Relaxed structures: Al0.125Ga0.875N/In0.125Al0.375Ga0.5N on AlN(0001)

Each layer is strained to the substrate's lattice, and an alloy is one quasirandom cell.

Bulk In0.125Al0.375Ga0.5N, strained in its (0001) plane (In0.125Al0.375Ga0.5N), relaxed in r2SCAN+rVV10:
{"group": "Pm", "cell": {"a": 5.373, "b": 3.102, "c": 10.532, "beta": 90.0}, "sites": [["Al", "1a", 0.3326, 0, 0.3762], ["Al", "1b", 0.1713, 0.5, 0.1228], ["Al", "1b", 0.8383, 0.5, 0.8755], ["Ga", "1a", 0.3313, 0, 0.8748], ["Ga", "1a", 0.661, 0, 0.1138], ["Ga", "1a", 0.6668, 0, 0.6321], ["Ga", "1b", 0.1697, 0.5, 0.6248], ["In", "1b", 0.8296, 0.5, 0.3687], ["N", "1a", 0.3272, 0, 0.1907], ["N", "1a", 0.3309, 0, 0.6922], ["N", "1a", 0.6376, 0, 0.4511], ["N", "1a", 0.6733, 0, 0.93], ["N", "1b", 0.1636, 0.5, 0.9432], ["N", "1b", 0.1897, 0.5, 0.4394], ["N", "1b", 0.8384, 0.5, 0.1692], ["N", "1b", 0.8388, 0.5, 0.6956]]}

A superlattice of the two layers (12 Al, 34 Ga, 2 In and 48 N atoms), relaxed in r2SCAN:
96
Lattice="6.204 0 0 -3.102 5.3728 0 0 0 31.441" pbc="T T T"
N 1.502 0.907 0.622
N 4.682 0.91 0.642
N -0.012 3.535 0.613
N 3.095 3.581 0.619
Al -0.007 1.791 1.286
Ga 3.089 1.783 1.282
Ga -1.554 4.473 1.295
Ga 1.535 4.469 1.293
N -0.006 1.829 3.184
N 3.093 1.788 3.222
N -1.524 4.456 3.245
N 1.509 4.454 3.243
Ga 1.535 0.897 3.892
Ga 4.653 0.896 3.887
Al -0.007 3.571 3.882
Ga 3.094 3.58 3.901
N 1.544 0.894 5.837
N 4.649 0.894 5.834
N -0.006 3.576 5.776
N 3.096 3.579 5.845
Ga -0.006 1.796 6.51
Ga 3.097 1.786 6.52
Ga -1.547 4.471 6.508
Ga 1.536 4.472 6.508
N -0.004 1.791 8.454
N 3.099 1.786 8.47
N -1.55 4.476 8.459
N 1.543 4.476 8.459
Ga 1.543 0.894 9.148
Ga -0.003 3.578 9.15
Ga 3.098 3.583 9.138
Ga 4.654 0.894 9.151
N 1.512 0.912 11.102
N 4.687 0.912 11.107
N -0.002 3.541 11.096
N 3.099 3.584 11.084
Al 0 1.794 11.755
Ga 3.098 1.788 11.756
Ga -1.548 4.476 11.764
Ga 1.544 4.474 11.77
N 0.005 1.834 13.651
N 3.098 1.789 13.696
N -1.513 4.46 13.712
N 1.514 4.456 13.721
Ga 1.54 0.898 14.371
Ga 4.665 0.902 14.354
Al -0.003 3.572 14.36
Ga 3.106 3.585 14.365
N 1.518 0.879 16.33
N 4.695 0.919 16.293
N -0.032 3.559 16.268
N 3.141 3.604 16.301
Al 0.001 1.798 16.947
Ga 3.112 1.795 16.949
Al -1.542 4.473 16.941
Ga 1.552 4.478 16.937
N -0.006 1.79 18.846
N -1.553 4.472 18.842
N 3.12 1.8 18.879
N 1.565 4.486 18.871
Ga 1.563 0.901 19.522
Ga 0.013 3.589 19.529
Ga 4.651 0.892 19.579
Ga 3.099 3.581 19.576
N 1.69 0.975 21.432
N 0.14 3.662 21.438
N 4.553 0.836 21.543
N 3.001 3.524 21.541
Al 3.113 1.797 22.212
Al 1.563 4.483 22.215
In 0.021 1.802 22.299
In -1.531 4.489 22.299
N 3.136 1.81 24.175
N 1.585 4.496 24.177
N -0.023 1.777 24.405
N -1.574 4.464 24.405
Al 4.633 0.884 24.896
Al 3.082 3.57 24.898
Ga 1.581 0.912 24.983
Ga 0.03 3.599 24.983
N 4.664 0.902 26.797
N 3.114 3.588 26.801
N 1.521 0.878 26.921
N -0.031 3.564 26.921
Al -0.02 1.779 27.491
Ga 3.105 1.791 27.525
Al -1.57 4.466 27.494
Ga 1.553 4.48 27.522
N -0.018 1.78 29.381
N -1.566 4.469 29.389
N 3.097 1.785 29.464
N 1.544 4.477 29.46
Ga 1.527 0.885 30.102
Ga 4.655 0.896 30.136
Ga -0.02 3.567 30.098
Ga 3.1 3.583 30.124

A superlattice of the two layers (11 Al, 33 Ga, 4 In and 48 N atoms), relaxed in r2SCAN:
96
Lattice="6.204 0 0 -3.102 5.3728 0 0 0 31.441" pbc="T T T"
N 3.087 1.783 0.528
N 1.498 4.446 0.556
N -0.006 1.828 0.816
N -1.523 4.454 0.816
Ga 4.615 0.874 1.306
Ga 3.064 3.56 1.309
Ga 1.572 0.908 1.375
Al 0.017 3.592 1.369
N 0.01 3.589 3.24
N 1.559 0.9 3.297
N 4.633 0.886 3.252
N 3.084 3.571 3.256
Ga -0.011 1.794 3.919
Ga -1.553 4.467 3.924
Ga 3.103 1.79 3.965
Ga 1.545 4.476 3.952
N -0.008 1.79 5.858
N 3.102 1.788 5.896
N -1.554 4.474 5.867
N 1.546 4.478 5.884
Ga 1.539 0.893 6.549
Ga 4.657 0.896 6.564
Ga -0.006 3.576 6.55
Ga 3.101 3.584 6.553
N 1.512 0.913 8.494
N 4.69 0.914 8.505
N -0.002 3.541 8.489
N 3.102 3.586 8.483
Al 0.001 1.795 9.145
Ga 3.099 1.788 9.142
Ga -1.546 4.478 9.154
Ga 1.545 4.475 9.154
N 0.005 1.834 11.031
N 3.102 1.791 11.07
N -1.513 4.461 11.092
N 1.517 4.459 11.091
Ga 1.544 0.9 11.735
Ga 4.665 0.902 11.723
Al 0.001 3.575 11.723
Ga 3.105 3.585 11.734
N 0.003 3.579 13.609
N 1.551 0.898 13.672
N 4.662 0.9 13.653
N 3.108 3.585 13.661
Ga -0.001 1.799 14.34
Ga 3.113 1.795 14.325
Ga -1.543 4.472 14.333
Ga 1.552 4.479 14.314
N 1.567 4.487 16.243
N -0.004 1.791 16.283
N 3.121 1.801 16.251
N -1.552 4.473 16.279
Ga 1.573 0.908 16.916
Ga 0.023 3.595 16.923
Ga 4.644 0.889 16.962
Ga 3.092 3.577 16.959
N 1.697 0.979 18.814
N 0.147 3.667 18.818
N 4.551 0.835 18.915
N 2.999 3.523 18.914
Al 3.117 1.799 19.586
Al 1.567 4.486 19.589
In 0.021 1.802 19.658
In -1.531 4.489 19.658
N 3.139 1.812 21.53
N 1.589 4.499 21.532
N -0.019 1.78 21.755
N -1.57 4.466 21.755
Al 4.637 0.887 22.24
Al 3.087 3.572 22.241
Ga 1.584 0.914 22.329
Ga 0.032 3.6 22.329
N 4.668 0.904 24.124
N 3.117 3.59 24.125
N 1.522 0.878 24.26
N -0.03 3.564 24.26
Al -0.022 1.778 24.826
Ga 3.112 1.797 24.839
Al -1.573 4.464 24.826
Ga 1.561 4.483 24.837
N -0.03 1.773 26.713
N -1.582 4.46 26.713
N 3.109 1.795 26.758
N 1.558 4.481 26.754
Ga 1.543 0.89 27.378
Ga -0.008 3.578 27.375
Ga 4.637 0.884 27.457
Ga 3.084 3.573 27.457
N 1.669 0.963 29.28
N 0.12 3.652 29.274
N 4.541 0.828 29.406
N 2.987 3.518 29.405
Al 3.094 1.786 30.046
Al 1.539 4.47 30.056
In 0.008 1.798 30.152
In -1.542 4.48 30.155
